Relaxed structures from a DFT study of these cases:
- an O vacancy with 2 Al in place of Hf and Zr beside it near the interface of orthorhombic Hf0.5Zr0.5O2(100) on amorphous SiO2
- an O vacancy near the interface of orthorhombic Hf0.5Zr0.5O2(100) on amorphous SiO2

They can include metastable forms and reference structures, such as a clean host or a free molecule. Learned potentials proposed many of the starting structures, and made any amorphous part.

A periodic cell (Al2Hf24O173Si37Zr24, charge -4), relaxed in r2SCAN:
260
Lattice="11.3069 0 0 0.0483 11.343 0 0 0 25.8547" pbc="T T T"
O 11.199 10.234 0.048
O 2.882 5.95 0.1
O 9.7 7.935 0.057
O 6.748 0.961 0.191
O 9.318 1.805 0.188
O 4.934 7.572 0.234
O 0.39 6.77 0.272
O 7.277 8.749 0.292
O 4.865 4.037 0.359
O 2.465 10.884 0.388
Zr 9.133 4.058 0.88
Zr 2.401 1.832 0.99
Hf 1.104 4.99 1.04
Hf 3.565 9.271 1.117
Zr 11.263 8.561 1.224
Zr 4.617 5.74 1.297
Hf 5.904 2.725 1.376
Zr 6.855 10.565 1.36
Hf 10.465 0.621 1.458
Hf 8.205 7.264 1.543
O 8.838 10.774 1.741
O 4.233 1.553 1.783
O 10.98 3.554 1.754
O 6.566 6.115 1.794
O 1.864 8.399 1.859
O 7.66 3.267 2.428
O 9.073 5.41 2.439
O 5.234 10.047 2.406
O 0.95 1.064 2.473
O 2.043 3.365 2.47
O 3.092 5.551 2.6
O 9.907 7.943 2.626
O 4.146 7.855 2.696
O 11.045 10.237 2.699
O 6.458 0.972 2.78
O 5.22 4.049 2.94
O 0.633 6.111 2.913
O 7.435 8.931 2.893
O 2.981 10.685 3.041
O 9.769 1.611 3.122
Zr 4.576 0.466 3.644
Zr 0.231 2.856 3.636
Zr 7.13 5.185 3.625
Zr 2.374 7.3 3.635
Zr 9.262 9.734 3.733
Hf 7.912 1.832 4.049
Hf 3.43 4.067 4.018
Hf 10.146 6.317 4.017
Hf 5.671 8.516 3.997
Hf 1.244 10.878 4.013
O 3.488 1.977 4.462
O 10.312 4.202 4.528
O 5.749 6.488 4.514
O 1.228 8.785 4.502
O 8.1 11.125 4.567
O 0.499 1.282 5.046
O 5.069 10.311 5.04
O 7.284 3.555 5.116
O 2.744 5.801 5.108
O 9.513 8.134 5.109
O 1.663 3.559 5.23
O 8.51 5.776 5.323
O 3.92 8.08 5.309
O 10.732 10.379 5.301
O 6.156 1.292 5.356
O 0.161 6.529 5.703
O 6.933 8.78 5.698
O 2.485 11.081 5.729
O 9.159 1.999 5.784
O 4.64 4.218 5.751
Zr 2.305 1.822 6.301
Zr 4.565 6.32 6.305
Zr 0.048 8.609 6.295
Zr 6.826 10.893 6.318
Zr 9.107 4.045 6.356
Hf 10.355 0.622 6.638
Hf 8.106 7.411 6.632
Hf 3.635 9.674 6.646
Hf 5.868 2.884 6.701
Hf 1.338 5.14 6.657
O 1.903 8.549 7.148
O 4.13 1.719 7.211
O 10.962 3.972 7.19
O 6.412 6.2 7.165
O 8.672 10.808 7.159
O 0.814 1.13 7.612
O 3.095 5.681 7.706
O 9.877 7.939 7.681
O 5.378 10.237 7.676
O 7.638 3.413 7.788
O 2.038 3.367 7.892
O 8.745 5.69 7.911
O 4.248 7.985 7.938
O 11.019 10.226 7.883
O 6.505 1.176 7.993
O 0.722 6.271 8.374
O 7.493 8.558 8.357
O 3.022 10.828 8.41
O 9.771 1.682 8.469
O 5.234 3.933 8.472
Zr 2.471 7.429 8.912
Zr 9.192 9.782 8.924
Zr 4.694 0.696 9.021
Zr 0.244 2.873 9.004
Zr 6.943 5.184 8.989
Hf 10.174 6.418 9.228
Hf 1.187 10.899 9.193
Hf 5.695 8.711 9.316
Hf 7.955 1.85 9.392
Hf 3.369 4.012 9.43
O 5.713 6.618 9.738
O 1.165 8.807 9.677
O 10.22 4.309 9.802
O 8.017 11.17 9.844
O 3.451 1.958 10.116
O 0.883 1.296 10.152
O 2.8 5.879 10.297
O 9.581 8.193 10.261
O 5.104 10.462 10.253
O 1.508 3.808 10.419
O 7.392 3.628 10.497
O 8.432 5.959 10.494
O 10.593 10.56 10.483
O 6.133 1.481 10.656
O 3.867 8.22 10.653
O 6.921 8.869 11.027
O 4.692 4.322 11.088
O 11.303 6.609 11.051
O 9.255 1.945 11.233
O 2.258 10.788 11.183
Zr 0.113 8.756 11.429
Al 2.245 1.256 11.46
Zr 4.503 6.424 11.505
Zr 9.165 4.166 11.555
Zr 6.66 10.963 11.678
Al 9.773 0.283 11.754
Hf 1.246 5.306 11.881
Hf 8.262 7.585 11.885
Hf 5.936 3.074 12.142
O 6.44 6.342 12.242
Hf 3.324 9.513 12.339
O 11.033 3.82 12.373
O 1.718 8.351 12.431
O 8.386 10.943 12.475
O 2.95 6.027 12.848
O 3.457 1.153 12.851
O 9.877 8.509 12.873
Si 0.717 2.582 12.976
O 8.901 5.82 13.035
O 5.081 10.448 13.108
O 10.839 10.87 13.072
O 6.069 1.304 13.176
O 2.038 3.622 13.236
O 7.55 3.797 13.272
O 4.684 7.737 13.305
O 7.357 8.248 13.634
Si 4.691 0.6 13.719
O 4.681 3.616 13.671
Si 6.165 7.206 13.653
O 0.725 5.953 13.806
Si 10.249 9.666 13.988
Si 7.913 5.149 14.158
O 2.704 10 14.241
Si 2.193 6.28 14.337
O 11.296 2.361 14.425
Si 3.241 3.748 14.351
O 6.593 5.994 14.698
O 0.21 9.066 14.807
O 2.968 5.119 15.185
O 2.36 7.599 15.24
Si 1.785 9.115 15.201
O 9.109 9.805 15.152
O 4.659 0.75 15.368
O 2.903 2.58 15.447
O 8.792 4.967 15.52
Si 11.141 1.854 15.915
O 0.308 0.323 16.011
Si 4.088 1.945 16.316
O 9.565 1.857 16.339
O 9.461 7.44 16.389
O 5.152 3.169 16.565
Si 9.145 9.029 16.574
Si 9.453 5.855 16.704
O 1.695 9.637 16.778
O 0.614 2.809 16.988
O 10.901 5.216 17.064
Si 0.438 10.569 17.194
O 7.704 9.171 17.375
O 10.348 9.735 17.431
O 7.567 3.058 17.455
O 3.616 1.519 17.834
Si 8.886 2.216 17.752
Si 6.095 3.562 17.807
Si 11.235 3.899 17.961
O 8.682 5.624 18.104
O 6.143 5.142 18.205
O 0.589 0.129 18.544
O 8.496 0.873 18.56
O 9.925 3.143 18.588
Si 7.047 8.933 18.853
Si 7.392 5.835 19.015
O 5.579 2.701 19.08
O 0.841 4.323 19.218
O 5.435 9.013 19.163
Si 4.215 1.862 19.316
O 7.354 7.416 19.292
O 1.346 6.888 19.656
O 7.713 10.041 19.826
O 0.718 9.4 19.937
Si 8.516 0.061 19.953
Si 0.301 10.941 20.033
O 4.583 0.482 20.053
Si 1.23 5.415 20.327
O 3.318 2.677 20.411
O 7.526 5.102 20.445
O 10.05 11.017 20.379
O 3.132 8.665 20.512
Si 1.579 8.217 20.557
Si 4.738 8.766 20.631
O 2.683 5.106 20.936
O 7.947 1.005 21.113
O 1.006 0.434 21.167
O 5.128 4.362 21.221
O 5.294 7.439 21.365
Si 3.611 3.91 21.465
Si 4.669 0.161 21.648
O 0.209 5.502 21.591
Si 6.631 4.636 21.712
O 5.143 9.956 21.657
O 0.95 7.957 22.027
O 7.283 3.282 22.27
O 3.269 0.357 22.365
O 5.717 1.131 22.397
Si 7.235 1.681 22.375
Si 1.709 0.641 22.604
Si 0.438 6.601 22.796
O 6.553 5.769 22.859
Si 5.506 7.011 22.927
O 3.406 3.659 23.049
O 1.432 2.136 23.146
O 4.112 6.643 23.617
O 8.013 1.316 23.741
O 10.403 6.723 23.67
O 1.237 10.907 23.694
O 1.658 6.227 23.755
O 6.187 8.21 23.778
Si 2.533 2.84 24.176
Si 2.843 6.927 24.648
O 3.318 1.69 24.959
O 2.696 8.456 25.119
Si 7.893 1.807 25.278
Si 10.193 6.419 25.291
Si 5.896 8.61 25.313
Si 1.153 11.06 25.299
O 1.891 3.567 25.51
O 10.721 4.786 25.533
O 7.402 3.313 25.613
O 5.219 10.035 25.667
O 0.613 1.197 25.782
O 8.639 5.856 25.765

A periodic cell (Al2Hf24O173Si37Zr24, charge -3, net moment 1 μB), relaxed in r2SCAN:
260
Lattice="11.3069 0 0 0.0483 11.343 0 0 0 25.8547" pbc="T T T"
O 9.692 7.936 0.045
O 2.88 5.958 0.114
O 11.204 10.217 0.056
O 6.748 0.979 0.179
O 9.316 1.81 0.214
O 4.937 7.594 0.24
O 0.377 6.766 0.284
O 7.274 8.777 0.271
O 4.878 4.062 0.366
O 2.462 10.89 0.389
Zr 9.123 4.071 0.918
Zr 2.403 1.823 0.984
Hf 1.105 4.974 1.01
Hf 3.56 9.275 1.107
Zr 11.27 8.557 1.237
Zr 4.625 5.764 1.302
Zr 6.845 10.601 1.348
Hf 5.907 2.735 1.367
Hf 10.458 0.601 1.46
Hf 8.207 7.307 1.476
O 8.821 10.743 1.748
O 4.237 1.566 1.782
O 10.952 3.598 1.785
O 6.58 6.14 1.807
O 1.861 8.407 1.869
O 7.668 3.28 2.424
O 5.255 10.062 2.418
O 0.939 1.062 2.473
O 2.033 3.375 2.456
O 9.007 5.485 2.493
O 3.12 5.561 2.621
O 9.879 7.916 2.613
O 4.148 7.877 2.692
O 11.033 10.219 2.707
O 6.463 0.988 2.766
O 0.653 6.117 2.921
O 7.435 8.817 2.912
O 5.238 4.047 2.951
O 2.987 10.698 3.043
O 9.768 1.608 3.114
Zr 4.58 0.487 3.647
Zr 0.243 2.845 3.639
Zr 7.096 5.151 3.639
Zr 2.401 7.312 3.652
Zr 9.255 9.709 3.752
Hf 3.429 4.073 4.027
Hf 10.244 6.297 4.041
Hf 5.641 8.565 4.006
Hf 1.244 10.873 4.016
Hf 7.921 1.825 4.051
O 3.487 1.984 4.46
O 10.324 4.217 4.519
O 5.78 6.524 4.502
O 1.226 8.78 4.503
O 8.085 11.113 4.546
O 0.498 1.279 5.043
O 7.29 3.559 5.103
O 2.75 5.805 5.118
O 9.538 8.103 5.091
O 5.057 10.329 5.051
O 1.665 3.559 5.225
O 6.164 1.298 5.349
O 8.505 5.804 5.28
O 3.921 8.085 5.305
O 10.721 10.374 5.3
O 4.658 4.234 5.737
O 0.182 6.52 5.71
O 6.949 8.796 5.686
O 2.474 11.078 5.729
O 9.162 2.007 5.774
Zr 2.304 1.818 6.31
Zr 4.57 6.33 6.317
Zr 0.054 8.62 6.313
Zr 6.827 10.901 6.332
Zr 9.103 4.065 6.352
Hf 10.353 0.628 6.644
Hf 8.104 7.415 6.637
Hf 5.866 2.884 6.711
Hf 1.356 5.129 6.681
Hf 3.631 9.685 6.664
O 1.907 8.551 7.147
O 4.131 1.719 7.206
O 10.958 3.971 7.181
O 6.417 6.203 7.154
O 8.674 10.812 7.15
O 0.815 1.131 7.611
O 3.112 5.681 7.71
O 9.88 7.94 7.672
O 5.383 10.239 7.682
O 7.641 3.417 7.773
O 2.041 3.369 7.889
O 8.751 5.692 7.895
O 4.252 7.986 7.929
O 11.021 10.226 7.876
O 6.506 1.18 7.989
O 7.494 8.557 8.349
O 0.729 6.268 8.372
O 3.023 10.83 8.407
O 9.771 1.678 8.461
O 5.236 3.928 8.467
Zr 2.478 7.431 8.926
Zr 9.192 9.782 8.928
Zr 4.702 0.698 9.035
Zr 0.242 2.874 9.01
Zr 6.948 5.182 8.995
Hf 10.181 6.418 9.233
Hf 1.186 10.897 9.198
Hf 5.698 8.71 9.324
Hf 7.96 1.848 9.398
Hf 3.373 4.007 9.449
O 5.716 6.614 9.728
O 1.158 8.802 9.67
O 10.218 4.31 9.795
O 8.012 11.167 9.833
O 0.883 1.298 10.15
O 3.45 1.954 10.121
O 2.801 5.878 10.299
O 9.585 8.196 10.256
O 5.098 10.463 10.259
O 1.507 3.81 10.414
O 7.396 3.627 10.488
O 8.434 5.96 10.483
O 10.593 10.567 10.469
O 3.871 8.218 10.639
O 6.137 1.479 10.653
O 11.302 6.607 11.05
O 6.927 8.871 11.018
O 4.697 4.321 11.084
O 9.262 1.942 11.223
O 2.242 10.777 11.176
Zr 0.118 8.769 11.439
Al 2.238 1.244 11.469
Zr 4.501 6.424 11.506
Zr 9.165 4.166 11.557
Zr 6.664 10.96 11.687
Al 9.787 0.282 11.754
Hf 1.244 5.309 11.891
Hf 8.266 7.581 11.885
Hf 5.936 3.071 12.151
O 6.439 6.345 12.232
Hf 3.328 9.518 12.346
O 11.032 3.818 12.369
O 1.732 8.338 12.412
O 8.395 10.953 12.47
O 3.453 1.115 12.849
O 2.959 6.014 12.853
O 9.881 8.486 12.873
Si 0.713 2.577 12.979
O 8.898 5.814 13.028
O 10.857 10.824 13.046
O 5.096 10.436 13.116
O 6.066 1.298 13.172
O 2.035 3.612 13.236
O 7.55 3.796 13.267
O 4.684 7.741 13.291
Si 6.165 7.209 13.646
O 7.357 8.251 13.623
Si 4.695 0.587 13.726
O 4.673 3.599 13.664
O 0.733 5.951 13.808
Si 10.258 9.641 13.991
Si 7.911 5.149 14.159
O 2.704 9.989 14.236
Si 2.202 6.27 14.344
O 11.285 2.347 14.42
Si 3.236 3.732 14.355
O 6.589 5.995 14.687
O 0.221 9.04 14.801
O 9.118 9.797 15.149
O 2.969 5.103 15.189
O 2.377 7.59 15.241
Si 1.792 9.102 15.206
O 4.663 0.743 15.371
O 2.9 2.561 15.443
O 8.789 4.968 15.518
Si 11.133 1.845 15.914
O 0.303 0.314 16.007
Si 4.086 1.936 16.321
O 9.557 1.85 16.333
O 9.458 7.437 16.385
O 5.142 3.168 16.565
Si 9.146 9.026 16.577
Si 9.45 5.853 16.707
O 1.7 9.632 16.775
O 0.608 2.803 16.982
O 10.898 5.21 17.062
Si 0.442 10.564 17.193
O 7.559 3.06 17.444
O 7.707 9.173 17.377
O 10.352 9.729 17.43
Si 8.875 2.214 17.744
O 3.618 1.508 17.838
Si 6.089 3.564 17.804
Si 11.228 3.893 17.958
O 8.678 5.624 18.105
O 6.139 5.144 18.203
O 0.6 0.119 18.544
O 8.482 0.872 18.552
O 9.917 3.138 18.582
Si 7.048 8.937 18.856
Si 7.387 5.837 19.015
O 5.575 2.707 19.081
O 0.833 4.316 19.217
O 5.435 9.021 19.163
Si 4.216 1.861 19.318
O 7.348 7.418 19.294
O 1.333 6.884 19.654
O 7.715 10.043 19.831
Si 8.511 0.068 19.949
O 0.687 9.388 19.948
Si 0.296 10.937 20.03
O 4.59 0.489 20.066
Si 1.222 5.41 20.322
O 3.313 2.675 20.411
O 7.52 5.104 20.446
O 10.049 11.042 20.378
O 3.12 8.674 20.491
Si 1.571 8.214 20.55
Si 4.726 8.772 20.621
O 2.676 5.107 20.935
O 7.944 1.017 21.108
O 1.018 0.419 21.164
O 5.12 4.367 21.227
O 5.27 7.44 21.361
Si 3.605 3.911 21.459
O 0.207 5.494 21.595
Si 4.673 0.161 21.658
Si 6.624 4.641 21.712
O 5.128 9.951 21.662
O 0.969 7.946 22.033
O 7.271 3.288 22.282
O 3.277 0.369 22.384
O 5.728 1.117 22.419
Si 7.238 1.687 22.375
Si 1.71 0.631 22.6
Si 0.441 6.594 22.793
O 6.544 5.779 22.859
Si 5.495 7.017 22.918
O 3.394 3.66 23.047
O 1.423 2.123 23.155
O 4.106 6.651 23.628
O 8.032 1.333 23.741
O 10.404 6.717 23.67
O 1.237 10.898 23.696
O 1.645 6.221 23.778
O 6.173 8.221 23.77
Si 2.526 2.837 24.165
Si 2.837 6.927 24.652
O 3.318 1.702 24.969
O 2.688 8.455 25.136
Si 7.908 1.823 25.272
Si 10.195 6.413 25.283
Si 5.884 8.632 25.298
Si 1.148 11.056 25.296
O 1.878 3.565 25.505
O 10.709 4.78 25.536
O 7.421 3.329 25.621
O 5.212 10.056 25.67
O 0.601 1.188 25.789
O 8.637 5.858 25.78

A periodic cell (Al2Hf24O173Si37Zr24), relaxed in r2SCAN:
260
Lattice="11.3069 0 0 0.0483 11.343 0 0 0 25.8547" pbc="T T T"
O 9.697 7.974 0.017
O 11.203 10.255 0.044
O 6.737 1.056 0.143
O 2.88 6.001 0.144
O 4.953 7.647 0.237
O 9.313 1.849 0.253
O 0.358 6.766 0.314
O 7.273 8.825 0.264
O 4.885 4.103 0.406
O 2.459 10.916 0.381
Zr 9.127 4.1 0.946
Zr 2.435 1.831 0.956
Hf 1.109 4.964 0.957
Hf 3.57 9.302 1.085
Zr 11.312 8.589 1.198
Zr 4.652 5.832 1.289
Zr 6.85 10.691 1.27
Hf 10.475 0.596 1.436
Hf 5.928 2.765 1.357
Hf 8.243 7.383 1.41
O 8.816 10.719 1.736
O 4.269 1.577 1.774
O 10.931 3.666 1.83
O 6.605 6.177 1.862
O 1.879 8.426 1.888
O 7.709 3.305 2.428
O 2.041 3.397 2.449
O 5.344 10.069 2.407
O 0.954 1.072 2.47
O 8.912 5.593 2.595
O 9.931 7.909 2.569
O 6.508 1.014 2.729
O 3.218 5.566 2.658
O 4.177 7.9 2.675
O 11.054 10.222 2.693
O 0.715 6.11 2.943
O 5.31 4.005 3.013
O 7.507 8.647 2.979
O 3.031 10.7 3.028
O 9.806 1.605 3.11
Zr 4.625 0.5 3.623
Zr 0.286 2.834 3.624
Zr 2.438 7.311 3.636
Zr 7.08 5.102 3.658
Zr 9.289 9.678 3.73
Hf 7.973 1.8 4.019
Hf 3.451 4.063 4.027
Hf 10.323 6.288 4.032
Hf 5.671 8.576 3.97
Hf 1.278 10.866 3.988
O 3.499 1.967 4.452
O 10.363 4.222 4.529
O 5.845 6.512 4.482
O 1.261 8.777 4.508
O 8.1 11.086 4.502
O 5.078 10.32 5.023
O 0.528 1.267 5.055
O 7.328 3.542 5.07
O 2.771 5.795 5.129
O 9.596 8.081 5.073
O 1.7 3.535 5.248
O 8.495 5.815 5.244
O 6.188 1.285 5.3
O 3.971 8.062 5.284
O 10.739 10.371 5.279
O 4.714 4.239 5.72
O 0.193 6.498 5.742
O 6.987 8.792 5.68
O 2.487 11.066 5.731
O 9.183 1.99 5.777
Zr 2.327 1.783 6.305
Zr 9.153 4.066 6.323
Zr 4.603 6.324 6.295
Zr 0.083 8.632 6.299
Zr 6.875 10.88 6.281
Hf 10.403 0.612 6.625
Hf 5.926 2.864 6.646
Hf 8.147 7.42 6.614
Hf 3.658 9.66 6.625
Hf 1.369 5.105 6.674
O 6.464 6.215 7.144
O 1.948 8.507 7.117
O 8.714 10.807 7.128
O 4.164 1.75 7.168
O 10.973 3.912 7.209
O 5.412 10.219 7.624
O 0.849 1.129 7.666
O 7.691 3.414 7.745
O 3.169 5.631 7.69
O 9.909 7.96 7.668
O 6.557 1.168 7.912
O 8.838 5.679 7.887
O 4.276 7.963 7.905
O 11.069 10.233 7.859
O 2.011 3.374 7.961
O 5.332 3.949 8.412
O 0.77 6.217 8.367
O 7.515 8.528 8.35
O 3.035 10.79 8.404
O 9.823 1.683 8.481
Zr 4.785 0.618 8.927
Zr 7.014 5.206 8.938
Zr 2.473 7.438 8.88
Zr 9.223 9.797 8.919
Zr 0.228 2.788 9.01
Hf 10.239 6.498 9.229
Hf 3.519 4.017 9.265
Hf 5.726 8.661 9.293
Hf 1.218 10.842 9.256
Hf 7.962 1.83 9.367
O 1.041 8.697 9.575
O 5.696 6.567 9.731
O 8 11.164 9.793
O 3.612 1.968 9.914
O 10.516 4.371 9.938
O 2.762 5.774 10.205
O 5.106 10.415 10.18
O 0.971 1.254 10.303
O 9.594 8.223 10.268
O 7.423 3.642 10.437
O 8.491 5.951 10.444
O 10.552 10.632 10.433
O 6.176 1.472 10.592
O 3.791 8.115 10.633
O 1.793 3.493 10.652
O 4.688 4.284 11.042
O 0.042 6.645 11.043
O 6.906 8.854 11.01
Al 2.401 1.82 11.222
O 9.322 2.018 11.178
O 1.962 10.376 11.189
Zr 0.164 8.868 11.449
Zr 9.137 4.212 11.524
Zr 4.473 6.35 11.484
Hf 1.262 5.212 11.561
Al 9.749 0.334 11.738
Zr 6.588 10.937 11.665
Hf 8.26 7.603 11.882
Hf 5.974 3.057 12.089
O 6.405 6.303 12.196
Hf 3.178 9.365 12.374
O 8.314 11.076 12.434
O 10.982 4.107 12.538
O 1.579 8.213 12.592
O 3.249 1.232 12.67
O 2.647 5.998 12.805
O 9.841 8.569 12.829
O 8.868 5.839 12.999
O 4.877 10.477 12.974
O 5.891 1.286 13.066
O 10.784 10.911 13.051
O 7.59 3.778 13.227
O 4.594 7.575 13.303
O 1.954 3.566 13.359
Si 4.473 0.626 13.586
O 4.646 3.547 13.56
Si 6.125 7.137 13.627
O 7.269 8.235 13.588
Si 0.452 3.927 13.943
Si 10.185 9.711 13.982
Si 7.923 5.133 14.149
O 2.656 9.949 14.253
Si 3.297 3.713 14.37
Si 2.203 6.193 14.42
O 0.697 5.462 14.461
O 11.111 2.727 14.73
O 6.582 5.938 14.664
O 0.135 9.098 14.795
O 3.228 5.158 15.113
O 9.024 9.81 15.117
O 4.454 0.756 15.225
O 2.2 7.545 15.239
Si 1.7 9.101 15.211
O 2.839 2.644 15.504
O 8.861 4.988 15.462
O 0.327 0.404 15.982
Si 11.078 1.901 16.12
Si 4.021 1.901 16.314
O 9.45 7.466 16.377
O 9.517 1.778 16.503
O 5.126 3.095 16.5
Si 9.091 9.056 16.564
Si 9.418 5.883 16.718
O 1.633 9.64 16.762
O 0.563 2.801 17.208
O 10.828 5.199 17.151
Si 0.402 10.612 17.166
O 7.515 3.117 17.407
O 7.661 9.183 17.371
O 10.293 9.812 17.374
O 3.594 1.453 17.826
Si 6.024 3.568 17.76
Si 8.765 2.236 17.852
O 8.552 5.649 18.039
Si 11.123 3.918 18.117
O 6.027 5.15 18.146
O 0.581 0.141 18.521
O 8.278 0.919 18.63
O 9.794 3.17 18.7
Si 6.993 8.949 18.853
O 5.519 2.719 19.036
Si 7.271 5.843 18.968
O 5.388 9.095 19.171
Si 4.179 1.86 19.311
O 0.747 4.351 19.336
O 7.226 7.414 19.262
O 1.321 6.928 19.69
O 7.721 9.992 19.849
Si 8.439 0.057 19.983
O 0.611 9.412 19.953
Si 0.256 10.97 20.01
O 4.597 0.527 20.099
O 10.014 11.127 20.33
O 3.258 2.695 20.374
O 7.454 5.095 20.385
Si 1.205 5.467 20.38
O 3.076 8.776 20.5
Si 1.54 8.276 20.566
Si 4.684 8.837 20.63
O 2.665 5.143 20.957
O 0.99 0.444 21.143
O 7.875 0.946 21.181
O 5.094 4.344 21.205
Si 3.575 3.916 21.432
O 5.201 7.482 21.355
O 0.196 5.55 21.649
Si 4.662 0.201 21.693
Si 6.595 4.645 21.677
O 5.112 9.989 21.696
O 0.972 8.008 22.068
O 7.263 3.307 22.262
O 3.248 0.411 22.386
Si 7.205 1.71 22.398
O 5.688 1.161 22.494
Si 1.68 0.653 22.573
O 6.511 5.796 22.814
Si 0.435 6.66 22.816
Si 5.475 7.042 22.892
O 3.376 3.665 23.027
O 1.388 2.133 23.163
O 8.053 1.393 23.749
O 4.105 6.686 23.657
O 10.39 6.76 23.687
O 1.22 10.916 23.681
O 1.623 6.271 23.823
O 6.183 8.231 23.755
Si 2.513 2.845 24.134
Si 2.835 6.96 24.663
O 3.315 1.726 24.962
O 2.675 8.485 25.173
Si 7.93 1.889 25.26
Si 10.202 6.43 25.278
Si 5.89 8.674 25.264
Si 1.151 11.09 25.27
O 1.882 3.581 25.491
O 10.701 4.784 25.528
O 7.451 3.393 25.636
O 5.221 10.101 25.644
O 0.603 1.216 25.794
O 8.653 5.882 25.827
